Relaxed structures: P41212 TeO2(101) on P213 RuSi(100)

1 cell of TeO2(101) on 2 of RuSi(100), with [010] along [010]; the film is strained by +4.8% and −1.6% in the plane and −0.4% along its normal. The learned potential PET-MAD placed the film on the substrate, for up to three pairs of terminations. DFT then relaxed up to 6 Å on each side of the interface, with the rest of the substrate held and the rest of the film rigid, and the same atoms of each slab alone.

The interface (40 O, 40 Ru, 40 Si and 20 Te atoms), relaxed in r2SCAN+rVV10:
140
Lattice="4.7012 0 0 0 9.4023 0 0 0 56" pbc="T T F"
Ru 0.489 2.013 6.715
Si 2.884 2.802 6.747
Ru 0.489 6.714 6.715
Si 2.884 7.503 6.747
Si 0.423 4.338 7.443
Si 0.423 9.039 7.443
Ru 2.851 0.481 7.598
Ru 2.851 5.182 7.598
Si 4.277 1.938 8.937
Ru 1.84 2.915 8.93
Si 4.277 6.639 8.937
Ru 1.84 7.616 8.93
Si 1.954 0.434 9.81
Si 1.954 5.135 9.81
Ru 4.151 4.15 9.949
Ru 4.151 8.851 9.949
Ru 0.548 1.786 11.169
Ru 0.548 6.488 11.169
Si 2.766 2.766 11.321
Si 2.766 7.467 11.321
Si 0.413 4.288 12.141
Si 0.413 8.99 12.141
Ru 2.915 0.565 12.293
Ru 2.915 5.266 12.293
Ru 1.786 2.915 13.514
Ru 1.786 7.616 13.514
Si 4.288 1.938 13.666
Si 4.288 6.639 13.666
Si 1.938 0.413 14.492
Si 1.938 5.114 14.492
Ru 4.136 4.136 14.644
Ru 4.136 8.838 14.644
Ru 0.565 1.786 15.865
Ru 0.565 6.487 15.865
Si 2.763 2.763 16.017
Si 2.763 7.465 16.017
Si 0.413 4.288 16.842
Si 0.413 8.99 16.842
Ru 2.915 0.565 16.994
Ru 2.915 5.266 16.994
Ru 1.786 2.915 18.216
Ru 1.786 7.616 18.216
Si 4.288 1.938 18.368
Si 4.288 6.639 18.368
Si 1.938 0.413 19.193
Si 1.938 5.114 19.193
Ru 4.136 4.136 19.345
Ru 4.136 8.838 19.345
Ru 0.565 1.786 20.566
Ru 0.565 6.487 20.566
Si 2.763 2.763 20.718
Si 2.763 7.465 20.718
Si 0.413 4.288 21.544
Si 0.413 8.99 21.544
Ru 2.915 0.565 21.696
Ru 2.915 5.266 21.696
Ru 1.786 2.915 22.917
Ru 1.786 7.616 22.917
Si 4.288 1.938 23.069
Si 4.288 6.639 23.069
Si 1.94 0.412 23.912
Si 1.937 5.106 23.906
Ru 4.138 4.13 24.034
Ru 4.142 8.843 24.048
Ru 0.547 6.475 25.235
Ru 0.553 1.809 25.253
Si 2.766 2.776 25.422
Si 2.757 7.464 25.388
Si 0.413 4.28 26.271
Si 0.404 9.032 26.301
Ru 2.884 0.572 26.368
Ru 2.907 5.262 26.35
Ru 1.807 7.565 27.541
Ru 1.825 2.895 27.612
Si 4.294 1.959 27.715
Si 4.306 6.628 27.808
Si 1.735 5.314 28.453
Si 1.832 0.347 28.585
Ru 4.282 4.31 28.703
Ru 4.198 8.972 28.734
O 1.83 1.757 29.498
O 2.568 5.165 29.926
O 4.64 7.581 30.253
Te 3.736 1.211 30.731
Te 0.977 4.025 30.817
O 2.835 9.215 31.763
O 0.511 1.124 32.03
O 0.333 5.394 31.994
Te 4.023 7.132 31.964
O 0.756 7.851 32.921
O 2.446 2.27 33.084
Te 1.623 0.406 33.376
Te 3.705 3.189 34.373
O 2.909 4.905 34.416
O 4.468 0.46 34.57
O 2.842 7.654 35.09
Te 1.613 6.272 35.434
O 2.656 2.29 35.643
O 0.303 3.784 36.084
Te 3.99 9.159 36.267
O 0.4 7.649 36.564
O 0.839 0.942 37.064
O 2.143 5.662 37.154
Te 1.376 2.766 37.264
Te 3.728 5.966 38.489
O 4.494 3.058 38.596
O 3.194 7.791 38.679
O 2.758 1.074 39.193
Te 1.642 8.973 39.485
O 2.656 4.952 39.673
O 0.303 6.445 40.114
Te 3.99 2.419 40.296
O 0.4 0.908 40.593
O 0.839 3.604 41.094
O 2.143 8.324 41.184
Te 1.376 5.428 41.294
Te 3.728 8.627 42.519
O 4.494 5.72 42.626
O 3.194 1.051 42.709
O 2.758 3.736 43.223
Te 1.642 2.232 43.515
O 2.656 7.614 43.702
O 0.303 9.107 44.143
Te 3.99 5.08 44.326
O 0.442 3.608 44.646
O 0.847 6.323 45.13
O 2.162 1.543 45.203
Te 1.375 8.118 45.345
Te 3.777 2.019 46.497
O 3.045 3.737 46.472
O 4.497 8.479 46.729
Te 1.969 5.094 47.739
O 3.642 6.008 47.711
O 2.592 1.184 47.8
O 0.199 2.727 48.094
Te 4.347 7.824 48.519
O 1.306 6.939 48.681
Te 1.454 1.87 49.226
O 2.252 3.994 49.221
O 0.543 0.178 49.257

The strained slab of P41212 TeO2(101) alone (40 O and 20 Te atoms), relaxed in r2SCAN+rVV10:
60
Lattice="4.7012 0 0 0 9.4023 0 0 0 32" pbc="T T F"
O 2.954 1.883 6.639
Te 3.828 0.181 6.68
O 4.618 7.429 6.672
O 3.655 4.529 7.191
Te 2.021 3.612 7.384
O 2.561 8.748 7.79
O 0.273 0.843 8.094
O 1.278 5.404 8.209
Te 4.33 6.343 8.152
O 2.197 2.966 9.16
Te 1.446 0.011 9.4
O 0.73 7.697 9.416
Te 3.764 3.328 10.563
O 4.543 0.478 10.691
O 3.219 5.114 10.752
O 2.808 7.827 11.244
Te 1.66 6.355 11.556
O 2.692 2.34 11.755
O 0.339 3.834 12.196
Te 4.027 9.209 12.379
O 0.436 7.699 12.676
O 0.875 0.992 13.176
O 2.18 5.713 13.266
Te 1.412 2.816 13.376
Te 3.764 6.016 14.601
O 4.53 3.108 14.708
O 3.23 7.842 14.791
O 2.794 1.125 15.305
Te 1.679 9.023 15.597
O 2.692 5.002 15.785
O 0.339 6.496 16.226
Te 4.027 2.469 16.408
O 0.436 0.959 16.705
O 0.875 3.654 17.206
O 2.18 8.374 17.296
Te 1.412 5.478 17.406
Te 3.764 8.678 18.631
O 4.53 5.77 18.738
O 3.23 1.101 18.821
O 2.794 3.786 19.335
Te 1.679 2.283 19.627
O 2.692 7.664 19.814
O 0.339 9.157 20.255
Te 4.027 5.13 20.438
O 0.478 3.659 20.758
O 0.883 6.374 21.242
O 2.198 1.593 21.315
Te 1.411 8.168 21.456
Te 3.814 2.07 22.609
O 3.081 3.787 22.584
O 4.533 8.529 22.841
O 3.678 6.058 23.823
O 2.628 1.234 23.912
Te 2.006 5.145 23.851
O 0.235 2.777 24.206
Te 4.383 7.875 24.631
O 1.342 6.989 24.793
Te 1.49 1.92 25.338
O 2.288 4.044 25.333
O 0.579 0.228 25.369
